Relaxed point defects in CdIn2O4 (Fd-3m)

Each is one defect in a periodic cell, named by the atoms that it adds and removes. Nearby atoms may have rearranged, and its site needn't be the most stable one. Unless it was free, the lattice is the bulk crystal's, which may come from another functional.

Sn in place of one In atom (Cd12In23O48Sn, charge +1), relaxed in r2SCAN:
84
Lattice="-9.201 -4.6005 4.6005 -4.6005 4.6005 9.201 -4.6005 9.201 -4.6005" pbc="T T T"
In -4.605 6.907 -2.293
O -6.767 7.019 -2.182
O -11.389 4.475 -0.112
O -4.714 7.012 -0.127
O -6.773 9.079 -0.119
In -2.296 2.3 0.003
In -9.203 4.601 0.005
In -6.898 6.901 0
O -4.474 2.183 0.115
O -7.024 4.724 0.119
O -9.082 6.79 0.127
Cd -8.036 10.366 1.137
Cd -8.032 1.146 1.151
Cd -12.642 5.774 1.157
O -4.472 0.122 2.173
O -11.641 2.156 2.157
O -2.419 2.178 2.178
O -9.086 4.727 2.19
O -7.03 6.782 2.181
In -11.492 -0.009 2.307
In -2.297 0.003 2.3
In -4.598 2.301 2.299
In -6.899 4.597 2.301
In -9.193 6.896 2.293
O -9.327 -0.117 2.412
O -6.776 2.422 2.422
O -13.911 4.475 2.41
O -4.724 4.479 2.427
O -11.357 7.046 2.443
O -9.292 9.109 2.511
Cd -5.749 -1.147 3.433
Cd -10.356 3.428 3.443
Cd -5.735 8.036 3.438
O -9.318 -2.172 4.481
O -11.387 -0.117 4.472
O -4.724 2.418 4.484
O -6.785 4.482 4.481
O -9.293 7.113 4.505
O -11.287 9.108 4.507
In -9.198 0 4.6
In -6.902 2.3 4.597
In -13.795 4.601 4.595
In -4.603 4.601 4.604
In -11.506 6.894 4.607
Sn -9.198 9.201 4.599
O -7.01 0.116 4.728
O -9.08 2.172 4.72
O -11.609 4.726 4.712
O -13.672 6.79 4.717
O -7.11 9.294 4.693
O -9.104 11.289 4.696
Cd -12.648 1.146 5.767
Cd -8.036 5.744 5.765
Cd -12.663 10.365 5.764
O -9.106 9.294 6.688
O -9.071 0.117 6.789
O -7.019 2.172 6.78
O -13.681 4.723 6.774
O -4.479 4.719 6.786
O -11.618 6.782 6.769
In -6.906 0.01 6.893
In -9.202 2.301 6.898
In -11.499 4.597 6.899
In -13.799 6.901 6.901
O -11.377 2.422 7.022
O -9.32 4.482 7.015
O -15.981 7.019 7.032
O -6.779 7.03 7.021
O -13.919 9.078 7.026
Cd -10.366 -1.146 8.049
Cd -5.762 3.457 8.038
Cd -10.363 8.037 8.064
O -9.314 2.417 9.076
O -11.372 4.478 9.074
O -13.926 7.012 9.085
In -11.499 2.3 9.201
In -9.195 4.6 9.197
In -16.093 6.907 9.194
O -11.626 0.122 9.327
O -13.684 2.183 9.326
O -7.013 4.719 9.321
O -11.621 2.178 11.379
In -11.501 0.003 11.501
In -13.796 2.3 11.504
